Relaxed surfaces of ErFe3Co2 (P6/mmm)

Miller indices refer to the conventional cell with roughly a = 5.0 Å, c = 4.0 Å. A slab's termination, or an adsorbate's site, needn't be the most stable one. Unless it was free, the lattice is the bulk crystal's, which may come from another functional.

A (0001) slab (6 Co, 3 Er and 9 Fe atoms, net moment 33.3 μB), relaxed in r2SCAN with the first 9 atoms held:
18
Lattice="5.0151 0 0 -2.5076 4.3432 0 0 0 25.1067" pbc="T T F"
Er 0 0 6.532
Co 2.508 1.448 6.502
Co 0 2.895 6.502
Fe 2.508 0 8.335
Fe -1.254 2.172 8.335
Fe 1.254 2.172 8.335
Er 0 0 10.321
Co 2.508 1.448 10.321
Co 0 2.895 10.321
Fe 2.508 0 12.284
Fe -1.254 2.172 12.284
Fe 1.254 2.172 12.284
Er 0 0 14.24
Co 2.508 1.448 14.261
Co 0 2.895 14.261
Fe 2.508 0 16.189
Fe -1.254 2.172 16.189
Fe 1.254 2.172 16.189

A (0001) slab with H2O added as an adsorbate (18 Co, 9 Er, 27 Fe, 2 H and 1 O atoms, net moment 99.3 μB), relaxed in r2SCAN with the first 27 atoms held:
57
Lattice="0 8.6864 0 -7.5227 4.3432 0 0 0 25.1067" pbc="T T F"
Fe -3.761 2.172 6.416
Fe -1.254 2.172 6.416
Fe -5.015 4.343 6.416
Fe 0 4.343 6.416
Fe -6.269 6.515 6.416
Fe -3.761 6.515 6.416
Fe -1.254 6.515 6.416
Fe -2.508 8.686 6.416
Fe -6.269 10.858 6.416
Co -2.508 1.448 8.344
Co -5.015 2.895 8.344
Co 0 2.895 8.344
Co -5.015 5.791 8.344
Co 0 5.791 8.344
Co -2.508 7.239 8.344
Er 0 0 8.363
Er -2.508 4.343 8.363
Er -5.015 8.686 8.363
Fe -3.761 2.172 10.321
Fe -1.254 2.172 10.321
Fe -5.015 4.343 10.321
Fe 0 4.343 10.321
Fe -6.269 6.515 10.321
Fe -3.761 6.515 10.321
Fe -1.254 6.515 10.321
Fe -2.508 8.686 10.321
Fe -6.269 10.858 10.321
Er 0 0 12.285
Co -2.504 1.445 12.282
Co -5.02 2.898 12.283
Co 0.001 2.891 12.283
Er -2.508 4.343 12.279
Co -5.02 5.788 12.283
Co 0 5.795 12.283
Co -2.504 7.241 12.282
Er -5.015 8.686 12.278
Fe -1.251 2.166 14.271
Fe -5.018 4.343 14.273
Fe 0 4.343 14.261
Fe -6.271 6.512 14.274
Fe -3.762 6.515 14.259
Fe -1.251 6.52 14.271
Fe -2.503 8.686 14.272
Fe -6.272 10.862 14.273
Fe -3.763 10.858 14.258
Co -2.523 1.459 16.094
Co -0.006 2.907 16.098
Er -2.505 4.343 16.062
Co -5.004 5.797 16.096
Co -0.004 5.777 16.098
Co -2.523 7.228 16.094
Er -5.016 8.687 16.06
Co -5.004 11.575 16.096
Er -7.519 4.344 16.218
O -0.396 8.6 18.556
H -0.836 7.744 18.684
H -1.085 9.266 18.71

A (0001) slab with NH3 added as an adsorbate (18 Co, 9 Er, 27 Fe, 3 H and 1 N atoms, net moment 99.3 μB), relaxed in r2SCAN with the first 27 atoms held:
58
Lattice="0 8.6864 0 -7.5227 4.3432 0 0 0 25.1067" pbc="T T F"
Fe -3.761 2.172 6.416
Fe -1.254 2.172 6.416
Fe -5.015 4.343 6.416
Fe 0 4.343 6.416
Fe -6.269 6.515 6.416
Fe -3.761 6.515 6.416
Fe -1.254 6.515 6.416
Fe -2.508 8.686 6.416
Fe -6.269 10.858 6.416
Co -2.508 1.448 8.344
Co -5.015 2.895 8.344
Co 0 2.895 8.344
Co -5.015 5.791 8.344
Co 0 5.791 8.344
Co -2.508 7.239 8.344
Er 0 0 8.363
Er -2.508 4.343 8.363
Er -5.015 8.686 8.363
Fe -3.761 2.172 10.321
Fe -1.254 2.172 10.321
Fe -5.015 4.343 10.321
Fe 0 4.343 10.321
Fe -6.269 6.515 10.321
Fe -3.761 6.515 10.321
Fe -1.254 6.515 10.321
Fe -2.508 8.686 10.321
Fe -6.269 10.858 10.321
Er 0 0 12.285
Co -2.503 1.445 12.282
Co -5.02 2.898 12.282
Co 0 2.89 12.282
Er -2.508 4.343 12.276
Co -5.02 5.788 12.282
Co 0 5.796 12.282
Co -2.503 7.241 12.282
Er -5.015 8.686 12.276
Fe -3.761 2.172 14.258
Fe -1.252 2.169 14.272
Fe -5.018 4.343 14.272
Fe -0.001 4.343 14.258
Fe -6.271 6.512 14.272
Fe -3.761 6.515 14.258
Fe -1.252 6.518 14.272
Fe -2.504 8.686 14.272
Fe -6.271 10.861 14.272
Er -5.016 8.686 16.05
Co -2.519 1.454 16.097
Co -5.004 2.889 16.097
Co -0.001 2.908 16.097
Er -2.508 4.343 16.052
Co -5.004 5.798 16.097
Co -0.001 5.778 16.097
Co -2.519 7.233 16.097
Er 0.001 0 16.233
N -0.014 8.686 18.677
H -7.067 5.165 19.044
H -0.967 8.686 19.027
H -7.067 12.208 19.044

A (0001) slab (18 Co, 9 Er and 27 Fe atoms, net moment 99.1 μB), relaxed in r2SCAN with the first 27 atoms held:
54
Lattice="0 8.6864 0 -7.5227 4.3432 0 0 0 25.1067" pbc="T T F"
Fe -3.761 2.172 6.416
Fe -1.254 2.172 6.416
Fe -5.015 4.343 6.416
Fe 0 4.343 6.416
Fe -6.269 6.515 6.416
Fe -3.761 6.515 6.416
Fe -1.254 6.515 6.416
Fe -2.508 8.686 6.416
Fe -6.269 10.858 6.416
Co -2.508 1.448 8.344
Co -5.015 2.895 8.344
Co 0 2.895 8.344
Co -5.015 5.791 8.344
Co 0 5.791 8.344
Co -2.508 7.239 8.344
Er 0 0 8.363
Er -2.508 4.343 8.363
Er -5.015 8.686 8.363
Fe -3.761 2.172 10.321
Fe -1.254 2.172 10.321
Fe -5.015 4.343 10.321
Fe 0 4.343 10.321
Fe -6.269 6.515 10.321
Fe -3.761 6.515 10.321
Fe -1.254 6.515 10.321
Fe -2.508 8.686 10.321
Fe -6.269 10.858 10.321
Er 0 0 12.283
Co -2.508 1.448 12.281
Co -5.015 2.895 12.281
Co 0 2.896 12.281
Er -2.508 4.343 12.283
Co -5.015 5.791 12.281
Co 0 5.791 12.281
Co -2.508 7.239 12.281
Er -5.015 8.686 12.283
Fe -3.761 2.172 14.268
Fe -1.254 2.172 14.268
Fe -5.015 4.343 14.268
Fe -0.001 4.343 14.268
Fe -6.269 6.515 14.268
Fe -3.761 6.515 14.268
Fe -1.254 6.515 14.268
Fe -2.508 8.686 14.268
Fe -6.269 10.858 14.268
Er 0.001 0 16.068
Co -2.508 1.448 16.099
Co -5.014 2.895 16.099
Co -0.001 2.896 16.099
Er -2.508 4.343 16.069
Co -5.014 5.792 16.099
Co -0.001 5.79 16.099
Co -2.508 7.239 16.099
Er -5.016 8.686 16.067
